Relaxed structures from a DFT study of Mg at the Σ13 (431)[-111] symmetric tilt grain boundary in bcc Mo

They can include metastable forms and reference structures, such as a clean host or a free molecule. Learned potentials proposed many of the starting structures, and made any amorphous part.

A periodic cell (MgMo159), relaxed in r2SCAN with the first 24 atoms held:
160
Lattice="10.9146 0 0 -4.5478 9.2756 0 0 0 25.2111" pbc="T T T"
Mo 1.447 1.663 0.618
Mo 4.175 1.663 0.618
Mo 6.904 1.663 0.618
Mo 9.633 1.663 0.618
Mo -2.049 4.208 0.898
Mo 0.68 4.208 0.898
Mo 3.409 4.208 0.898
Mo 6.138 4.208 0.898
Mo -2.865 6.838 1.715
Mo -0.137 6.838 1.715
Mo 2.592 6.838 1.715
Mo 5.321 6.838 1.715
Mo -0.591 2.2 23.496
Mo 2.138 2.2 23.496
Mo 4.866 2.2 23.496
Mo 7.595 2.2 23.496
Mo -4.323 8.845 24.313
Mo -1.594 8.845 24.313
Mo 1.135 8.845 24.313
Mo 3.864 8.845 24.313
Mo -0.827 6.301 24.593
Mo 1.902 6.301 24.593
Mo 4.63 6.301 24.593
Mo 7.359 6.301 24.593
Mo -3.896 9.243 2.327
Mo -1.168 9.244 2.332
Mo 1.56 9.243 2.329
Mo 4.29 9.243 2.332
Mo -0.27 2.517 2.942
Mo 2.459 2.516 2.942
Mo 5.187 2.518 2.942
Mo 7.916 2.517 2.941
Mo -1.128 4.974 3.455
Mo 1.601 4.974 3.455
Mo 4.329 4.976 3.455
Mo 7.059 4.974 3.457
Mo -2.06 7.478 4.159
Mo 0.669 7.477 4.159
Mo 3.397 7.475 4.156
Mo 6.129 7.477 4.156
Mo 1.571 0.708 4.777
Mo 4.303 0.706 4.776
Mo 7.027 0.71 4.774
Mo 9.757 0.702 4.77
Mo 0.651 3.209 5.378
Mo 3.38 3.207 5.376
Mo 6.107 3.207 5.374
Mo 8.837 3.206 5.379
Mo -0.234 5.696 5.969
Mo 2.497 5.696 5.973
Mo 5.223 5.695 5.972
Mo 7.954 5.696 5.968
Mo -3.893 8.206 6.637
Mo -1.168 8.207 6.634
Mo 1.565 8.202 6.636
Mo 4.295 8.214 6.63
Mo -0.227 1.419 7.229
Mo 2.504 1.419 7.231
Mo 5.22 1.42 7.243
Mo 7.956 1.417 7.227
Mo -1.158 3.922 7.828
Mo 1.578 3.922 7.828
Mo 4.311 3.917 7.823
Mo 7.029 3.922 7.834
Mo 0.651 6.431 8.446
Mo 6.112 6.421 8.445
Mo -2.062 6.42 8.454
Mo 3.388 6.421 8.45
Mo -2.999 8.918 9.141
Mo -0.259 8.925 9.144
Mo 2.459 8.924 9.148
Mo 5.186 8.921 9.143
Mo 0.667 2.109 9.633
Mo 3.385 2.123 9.709
Mo 6.15 2.111 9.661
Mo 8.864 2.102 9.657
Mo 2.529 4.697 10.223
Mo -0.218 4.635 10.286
Mo 5.228 4.657 10.286
Mo 7.953 4.667 10.274
Mo -1.25 7.069 10.892
Mo 1.478 7.057 10.9
Mo 4.217 7.076 10.902
Mo 6.923 7.063 10.892
Mo 2.487 0.312 11.672
Mo 5.213 0.41 11.698
Mo 7.919 0.4 11.693
Mo 10.681 0.444 11.702
Mg 1.71 2.948 11.988
Mo -1.062 2.964 11.979
Mo 4.473 2.976 12
Mo 7.169 2.957 11.993
Mo -3.271 7.601 13.224
Mo -0.53 7.593 13.221
Mo 2.196 7.619 13.229
Mo 4.922 7.622 13.227
Mo 0.253 5.047 13.46
Mo 3.001 5.098 13.461
Mo 5.706 5.074 13.514
Mo 8.411 5.064 13.508
Mo 3.774 2.448 14.324
Mo 6.503 2.435 14.331
Mo 9.236 2.438 14.323
Mo 1.021 2.43 14.397
Mo 2.071 0.034 14.926
Mo 4.799 0.023 14.931
Mo 7.532 0.033 14.944
Mo 10.259 0.019 14.948
Mo 1.173 6.748 15.541
Mo -1.553 6.753 15.54
Mo 3.902 6.751 15.548
Mo 6.632 6.76 15.553
Mo -0.704 4.303 16.063
Mo 2.028 4.294 16.059
Mo 4.76 4.299 16.064
Mo 7.489 4.298 16.067
Mo 0.236 1.795 16.769
Mo 2.968 1.793 16.771
Mo 5.683 1.794 16.765
Mo 8.42 1.796 16.766
Mo -3.399 8.566 17.383
Mo -0.673 8.566 17.375
Mo 2.056 8.565 17.378
Mo 4.785 8.57 17.386
Mo -2.48 6.063 17.983
Mo 0.248 6.062 17.979
Mo 2.975 6.061 17.979
Mo 5.703 6.063 17.982
Mo -1.599 3.575 18.574
Mo 1.129 3.577 18.574
Mo 3.856 3.574 18.576
Mo 6.585 3.574 18.575
Mo 2.061 1.062 19.244
Mo 4.791 1.06 19.247
Mo 7.516 1.063 19.246
Mo 10.244 1.061 19.252
Mo 3.847 7.848 19.836
Mo -1.607 7.85 19.835
Mo 1.119 7.851 19.834
Mo 6.578 7.85 19.836
Mo -0.686 5.347 20.437
Mo 2.042 5.348 20.438
Mo 4.77 5.348 20.438
Mo 7.5 5.348 20.436
Mo 0.229 2.844 21.054
Mo 2.956 2.845 21.052
Mo 5.684 2.845 21.053
Mo 8.412 2.845 21.055
Mo 1.159 0.339 21.758
Mo 3.886 0.34 21.756
Mo 6.614 0.339 21.756
Mo 9.344 0.342 21.753
Mo -2.534 7.157 22.268
Mo 0.194 7.157 22.268
Mo 2.922 7.158 22.268
Mo 5.651 7.157 22.269
Mo -1.615 4.607 22.882
Mo 1.114 4.607 22.882
Mo 3.842 4.606 22.882
Mo 6.57 4.607 22.883

A slab (MgMo159), relaxed in r2SCAN with the first 24 atoms held:
160
Lattice="10.9146 0 0 -4.5478 9.2756 0 0 0 36.94" pbc="T T F"
Mo -0.585 2.224 16.757
Mo 2.144 2.224 16.757
Mo 4.873 2.224 16.757
Mo 7.601 2.224 16.757
Mo -4.319 8.871 17.565
Mo -1.59 8.871 17.565
Mo 1.139 8.871 17.565
Mo 3.868 8.871 17.565
Mo -0.819 6.332 17.856
Mo 1.911 6.332 17.856
Mo 4.639 6.332 17.856
Mo 7.368 6.332 17.856
Mo 1.452 1.682 19.084
Mo 4.18 1.682 19.084
Mo 6.909 1.682 19.084
Mo 9.638 1.682 19.084
Mo -2.052 4.222 19.363
Mo 0.677 4.222 19.363
Mo 3.405 4.222 19.363
Mo 6.134 4.222 19.363
Mo -2.862 6.845 20.187
Mo -0.134 6.845 20.187
Mo 2.595 6.845 20.187
Mo 5.324 6.845 20.187
Mo -3.422 7.447 6.495
Mo -0.693 7.447 6.495
Mo 2.035 7.447 6.495
Mo 4.764 7.447 6.495
Mo 0.179 5.028 7.018
Mo 2.908 5.028 7.018
Mo 5.637 5.028 7.018
Mo 8.365 5.028 7.018
Mo 1.141 2.526 7.618
Mo 3.87 2.526 7.618
Mo 6.598 2.526 7.618
Mo 9.327 2.526 7.618
Mo 2.033 0.051 8.11
Mo 4.762 0.051 8.11
Mo 7.49 0.051 8.11
Mo 10.219 0.051 8.11
Mo -1.567 6.813 8.77
Mo 1.161 6.813 8.77
Mo 3.89 6.813 8.77
Mo 6.619 6.813 8.77
Mo -0.68 4.31 9.372
Mo 2.049 4.31 9.372
Mo 4.777 4.31 9.372
Mo 7.506 4.31 9.372
Mo 0.263 1.811 9.999
Mo 2.992 1.811 9.999
Mo 5.721 1.811 9.999
Mo 8.449 1.811 9.998
Mo -3.395 8.609 10.602
Mo -0.666 8.609 10.602
Mo 2.062 8.609 10.602
Mo 4.791 8.609 10.602
Mo -2.492 6.097 11.257
Mo 0.236 6.096 11.257
Mo 2.965 6.097 11.257
Mo 5.694 6.096 11.257
Mo -1.598 3.587 11.849
Mo 1.131 3.587 11.849
Mo 3.86 3.587 11.849
Mo 6.588 3.587 11.849
Mo 2.063 1.083 12.498
Mo 4.792 1.083 12.498
Mo 7.52 1.083 12.499
Mo 10.249 1.083 12.498
Mo -1.614 7.886 13.09
Mo 1.115 7.886 13.09
Mo 3.844 7.886 13.09
Mo 6.572 7.886 13.09
Mo -0.674 5.379 13.701
Mo 2.054 5.379 13.701
Mo 4.783 5.379 13.701
Mo 7.512 5.379 13.701
Mo 0.237 2.873 14.312
Mo 2.965 2.873 14.312
Mo 5.694 2.873 14.312
Mo 8.422 2.873 14.312
Mo 1.164 0.369 15.007
Mo 3.893 0.369 15.008
Mo 6.621 0.368 15.008
Mo 9.349 0.369 15.008
Mo -2.529 7.182 15.522
Mo 0.2 7.182 15.521
Mo 2.928 7.183 15.522
Mo 5.657 7.182 15.521
Mo -1.609 4.631 16.149
Mo 1.12 4.632 16.149
Mo 3.849 4.631 16.149
Mo 6.577 4.632 16.148
Mo -3.887 9.255 20.791
Mo -1.164 9.258 20.799
Mo 1.567 9.255 20.792
Mo 4.297 9.257 20.799
Mo -0.261 2.534 21.414
Mo 2.466 2.532 21.417
Mo 5.194 2.532 21.415
Mo 7.923 2.532 21.414
Mo -1.114 4.99 21.931
Mo 1.614 4.992 21.931
Mo 4.341 4.993 21.933
Mo 7.071 4.99 21.933
Mo -2.045 7.497 22.629
Mo 0.687 7.495 22.629
Mo 3.412 7.493 22.624
Mo 6.145 7.496 22.626
Mo 1.584 0.73 23.248
Mo 4.319 0.727 23.242
Mo 7.045 0.729 23.239
Mo 9.776 0.721 23.231
Mo 3.383 3.231 23.849
Mo 6.111 3.232 23.844
Mo 8.847 3.226 23.85
Mo 0.658 3.23 23.857
Mo -0.219 5.704 24.44
Mo 2.509 5.705 24.45
Mo 5.236 5.706 24.441
Mo 7.967 5.705 24.439
Mo -3.874 8.212 25.095
Mo -1.147 8.209 25.086
Mo 1.583 8.202 25.087
Mo 4.319 8.222 25.086
Mo 2.506 1.446 25.695
Mo 5.225 1.446 25.69
Mo 7.963 1.441 25.672
Mo -0.216 1.452 25.714
Mo 4.329 3.947 26.333
Mo -1.131 3.959 26.33
Mo 1.606 3.953 26.337
Mo 7.057 3.96 26.322
Mo -2.013 6.434 26.945
Mo 0.698 6.435 26.942
Mo 3.443 6.426 26.942
Mo 6.16 6.437 26.938
Mo -2.949 8.926 27.575
Mo -0.232 8.934 27.555
Mo 2.499 8.923 27.555
Mo 5.229 8.932 27.569
Mo 6.163 2.154 28.141
Mo 0.686 2.159 28.164
Mo 3.391 2.164 28.224
Mo 8.856 2.156 28.159
Mo -0.222 4.617 28.823
Mo 2.514 4.721 28.778
Mo 5.227 4.664 28.832
Mo 7.938 4.697 28.805
Mo 1.575 7.142 29.31
Mo 7.021 7.15 29.314
Mo -1.146 7.155 29.324
Mo 4.337 7.163 29.327
Mo 2.497 0.298 29.909
Mo 5.198 0.368 29.923
Mo 7.885 0.359 29.912
Mo 10.685 0.428 29.908
Mo -1.319 2.814 30.413
Mo 4.435 2.77 30.441
Mo 7.019 2.79 30.443
Mg 1.531 2.919 30.835

A slab (MgMo160), relaxed in r2SCAN with the first 24 atoms held:
161
Lattice="10.9146 0 0 -4.5478 9.2756 0 0 0 36.94" pbc="T T F"
Mo -0.585 2.224 16.757
Mo 2.144 2.224 16.757
Mo 4.873 2.224 16.757
Mo 7.601 2.224 16.757
Mo -4.319 8.871 17.565
Mo -1.59 8.871 17.565
Mo 1.139 8.871 17.565
Mo 3.868 8.871 17.565
Mo -0.819 6.332 17.856
Mo 1.911 6.332 17.856
Mo 4.639 6.332 17.856
Mo 7.368 6.332 17.856
Mo 1.452 1.682 19.084
Mo 4.18 1.682 19.084
Mo 6.909 1.682 19.084
Mo 9.638 1.682 19.084
Mo -2.052 4.222 19.363
Mo 0.677 4.222 19.363
Mo 3.405 4.222 19.363
Mo 6.134 4.222 19.363
Mo -2.862 6.845 20.187
Mo -0.134 6.845 20.187
Mo 2.595 6.845 20.187
Mo 5.324 6.845 20.187
Mg 0.193 0.767 5.604
Mo -3.423 7.412 6.47
Mo -0.713 7.441 6.485
Mo 2.054 7.458 6.496
Mo 4.795 7.494 6.466
Mo 0.165 5.026 7.001
Mo 2.927 5.039 7.027
Mo 5.634 5.035 7.005
Mo 8.369 4.992 7.01
Mo 3.87 2.524 7.605
Mo 6.594 2.527 7.617
Mo 9.332 2.521 7.596
Mo 1.158 2.551 7.628
Mo 7.475 0.044 8.116
Mo 10.197 0.037 8.141
Mo 2.036 0.056 8.059
Mo 4.758 0.053 8.104
Mo -1.565 6.814 8.767
Mo 1.16 6.811 8.763
Mo 3.881 6.803 8.776
Mo 6.62 6.804 8.767
Mo -0.682 4.318 9.37
Mo 2.051 4.32 9.381
Mo 4.78 4.309 9.372
Mo 7.507 4.308 9.373
Mo 0.263 1.81 10.007
Mo 2.994 1.813 9.998
Mo 5.716 1.814 9.998
Mo 8.441 1.817 10.006
Mo -3.389 8.608 10.605
Mo -0.673 8.612 10.593
Mo 2.055 8.611 10.597
Mo 4.789 8.606 10.601
Mo 2.967 6.1 11.247
Mo -2.492 6.098 11.257
Mo 0.234 6.099 11.256
Mo 5.697 6.099 11.255
Mo -1.6 3.587 11.849
Mo 1.131 3.587 11.847
Mo 3.862 3.588 11.85
Mo 6.586 3.588 11.851
Mo 2.065 1.083 12.497
Mo 4.791 1.083 12.498
Mo 7.52 1.084 12.495
Mo 10.249 1.083 12.494
Mo -1.613 7.886 13.091
Mo 1.115 7.886 13.087
Mo 3.843 7.887 13.089
Mo 6.574 7.888 13.087
Mo -0.675 5.379 13.7
Mo 2.053 5.378 13.705
Mo 4.781 5.381 13.7
Mo 7.51 5.38 13.7
Mo 0.236 2.873 14.312
Mo 2.965 2.874 14.312
Mo 5.694 2.874 14.311
Mo 8.423 2.873 14.311
Mo 1.163 0.369 15.006
Mo 3.893 0.369 15.008
Mo 6.621 0.369 15.008
Mo 9.35 0.369 15.006
Mo -2.529 7.183 15.521
Mo 0.199 7.183 15.523
Mo 2.927 7.183 15.522
Mo 5.656 7.182 15.522
Mo -1.609 4.632 16.148
Mo 1.12 4.632 16.147
Mo 6.577 4.632 16.148
Mo 3.849 4.631 16.15
Mo -3.889 9.255 20.793
Mo -1.16 9.255 20.793
Mo 1.568 9.256 20.793
Mo 4.297 9.256 20.792
Mo -0.262 2.532 21.416
Mo 2.467 2.533 21.416
Mo 5.196 2.533 21.416
Mo 7.924 2.533 21.416
Mo -1.115 4.992 21.931
Mo 1.614 4.992 21.931
Mo 4.343 4.992 21.931
Mo 7.071 4.992 21.931
Mo -2.043 7.497 22.63
Mo 0.686 7.497 22.63
Mo 3.415 7.497 22.63
Mo 6.143 7.497 22.63
Mo 1.593 0.728 23.239
Mo 4.322 0.728 23.239
Mo 7.05 0.728 23.239
Mo 9.779 0.728 23.239
Mo 0.655 3.234 23.849
Mo 3.384 3.235 23.849
Mo 6.112 3.235 23.849
Mo 8.841 3.234 23.849
Mo -0.216 5.707 24.441
Mo 2.513 5.707 24.442
Mo 5.241 5.707 24.441
Mo 7.97 5.707 24.442
Mo -3.877 8.212 25.091
Mo -1.148 8.212 25.091
Mo 1.58 8.212 25.091
Mo 4.309 8.212 25.091
Mo -0.224 1.446 25.684
Mo 2.505 1.446 25.684
Mo 5.234 1.446 25.684
Mo 7.962 1.446 25.684
Mo -1.126 3.958 26.338
Mo 1.602 3.958 26.338
Mo 4.331 3.958 26.338
Mo 7.06 3.958 26.338
Mo -2.016 6.436 26.942
Mo 0.713 6.436 26.942
Mo 3.442 6.436 26.942
Mo 6.17 6.436 26.942
Mo -2.959 8.936 27.568
Mo -0.23 8.936 27.568
Mo 2.498 8.936 27.568
Mo 5.227 8.936 27.568
Mo 0.702 2.163 28.171
Mo 3.43 2.163 28.171
Mo 6.159 2.162 28.171
Mo 8.888 2.163 28.171
Mo -0.245 4.677 28.831
Mo 2.483 4.677 28.831
Mo 5.212 4.677 28.831
Mo 7.941 4.677 28.831
Mo -1.138 7.151 29.323
Mo 1.591 7.151 29.323
Mo 4.32 7.151 29.323
Mo 7.048 7.151 29.323
Mo 2.448 0.378 29.923
Mo 5.177 0.378 29.923
Mo 7.906 0.378 29.923
Mo 10.634 0.378 29.923
Mo -1.153 2.798 30.446
Mo 1.576 2.798 30.446
Mo 4.305 2.798 30.446
Mo 7.033 2.798 30.446

A slab (MgMo159), relaxed in r2SCAN with the first 24 atoms held:
160
Lattice="10.9146 0 0 -4.5478 9.2756 0 0 0 36.94" pbc="T T F"
Mo -0.585 2.224 16.757
Mo 2.144 2.224 16.757
Mo 4.873 2.224 16.757
Mo 7.601 2.224 16.757
Mo -4.319 8.871 17.565
Mo -1.59 8.871 17.565
Mo 1.139 8.871 17.565
Mo 3.868 8.871 17.565
Mo -0.819 6.332 17.856
Mo 1.911 6.332 17.856
Mo 4.639 6.332 17.856
Mo 7.368 6.332 17.856
Mo 1.452 1.682 19.084
Mo 4.18 1.682 19.084
Mo 6.909 1.682 19.084
Mo 9.638 1.682 19.084
Mo -2.052 4.222 19.363
Mo 0.677 4.222 19.363
Mo 3.405 4.222 19.363
Mo 6.134 4.222 19.363
Mo -2.862 6.845 20.187
Mo -0.134 6.845 20.187
Mo 2.595 6.845 20.187
Mo 5.324 6.845 20.187
Mo -3.423 7.447 6.495
Mo -0.694 7.447 6.495
Mo 2.034 7.447 6.495
Mo 4.763 7.447 6.495
Mo 0.178 5.027 7.018
Mo 2.907 5.028 7.018
Mo 5.636 5.028 7.018
Mo 8.364 5.028 7.018
Mo 1.14 2.526 7.619
Mo 3.869 2.526 7.619
Mo 6.597 2.526 7.619
Mo 9.326 2.526 7.619
Mo 2.032 0.051 8.11
Mo 4.761 0.051 8.11
Mo 7.489 0.051 8.11
Mo 10.218 0.051 8.11
Mo -1.568 6.812 8.77
Mo 1.16 6.812 8.77
Mo 3.889 6.812 8.77
Mo 6.618 6.812 8.77
Mo -0.681 4.31 9.373
Mo 2.048 4.31 9.373
Mo 4.776 4.31 9.373
Mo 7.505 4.31 9.373
Mo 0.262 1.811 9.999
Mo 2.991 1.811 9.999
Mo 5.72 1.811 9.999
Mo 8.448 1.811 9.999
Mo -3.396 8.608 10.602
Mo -0.667 8.608 10.602
Mo 2.062 8.608 10.602
Mo 4.79 8.608 10.602
Mo -2.493 6.096 11.257
Mo 0.236 6.096 11.257
Mo 2.964 6.096 11.257
Mo 5.693 6.096 11.257
Mo -1.598 3.587 11.849
Mo 1.13 3.587 11.85
Mo 3.859 3.586 11.85
Mo 6.588 3.587 11.85
Mo 2.062 1.083 12.499
Mo 4.791 1.082 12.498
Mo 7.52 1.083 12.499
Mo 10.248 1.083 12.498
Mo -1.614 7.886 13.091
Mo 1.115 7.885 13.09
Mo 3.843 7.886 13.09
Mo 6.572 7.886 13.09
Mo -0.675 5.379 13.701
Mo 2.054 5.379 13.701
Mo 4.782 5.379 13.701
Mo 7.511 5.379 13.701
Mo 0.236 2.873 14.312
Mo 2.965 2.873 14.312
Mo 5.693 2.874 14.312
Mo 8.422 2.873 14.312
Mo 1.163 0.369 15.008
Mo 3.892 0.368 15.008
Mo 6.62 0.369 15.008
Mo 9.349 0.368 15.008
Mo -2.53 7.182 15.521
Mo 0.199 7.182 15.522
Mo 2.928 7.182 15.521
Mo 5.656 7.182 15.522
Mo -1.61 4.632 16.149
Mo 1.12 4.631 16.15
Mo 6.577 4.63 16.149
Mo 3.849 4.633 16.151
Mo -3.888 9.255 20.789
Mo -1.161 9.253 20.794
Mo 1.569 9.255 20.789
Mo 4.297 9.255 20.791
Mo -0.261 2.53 21.416
Mo 2.466 2.53 21.416
Mo 5.195 2.531 21.417
Mo 7.924 2.53 21.418
Mo -1.114 4.989 21.93
Mo 1.616 4.989 21.93
Mo 4.343 4.989 21.928
Mo 7.074 4.989 21.927
Mo -2.048 7.499 22.636
Mo 0.69 7.494 22.629
Mo 3.414 7.497 22.627
Mo 6.142 7.492 22.622
Mo 1.593 0.725 23.246
Mo 4.323 0.726 23.238
Mo 7.052 0.725 23.236
Mo 9.785 0.723 23.241
Mo 0.658 3.23 23.848
Mo 8.841 3.232 23.846
Mo 3.384 3.228 23.855
Mo 6.109 3.234 23.85
Mo -0.213 5.704 24.432
Mo 2.521 5.698 24.441
Mo 5.247 5.713 24.436
Mo 7.97 5.707 24.44
Mo -3.871 8.217 25.113
Mo -1.141 8.21 25.087
Mo 1.58 8.213 25.092
Mo 4.317 8.208 25.088
Mo -0.222 1.445 25.685
Mo 2.507 1.44 25.684
Mo 5.233 1.44 25.684
Mo 7.965 1.447 25.675
Mo 4.33 3.946 26.346
Mo -1.124 3.95 26.328
Mo 1.6 3.954 26.331
Mo 7.052 3.956 26.329
Mo -2.012 6.431 26.93
Mo 0.72 6.439 26.919
Mo 3.449 6.433 26.934
Mo 6.163 6.43 26.944
Mo 2.51 8.931 27.546
Mo -2.957 8.92 27.551
Mo -0.251 8.934 27.594
Mo 5.222 8.949 27.576
Mo 0.736 2.135 28.202
Mo 3.43 2.149 28.183
Mo 6.165 2.146 28.163
Mo 8.886 2.184 28.154
Mo -0.251 4.678 28.796
Mo 2.465 4.688 28.821
Mo 5.207 4.672 28.833
Mo 7.921 4.679 28.814
Mo -1.123 7.08 29.282
Mo 1.597 7.16 29.326
Mo 4.318 7.153 29.309
Mo 7.063 7.159 29.316
Mo 5.299 0.343 29.893
Mo 7.923 0.383 29.934
Mo 10.552 0.419 29.911
Mg 2.467 0.272 30.373
Mo -1.173 2.844 30.445
Mo 4.271 2.775 30.416
Mo 7.058 2.799 30.434
Mo 1.528 2.979 30.424
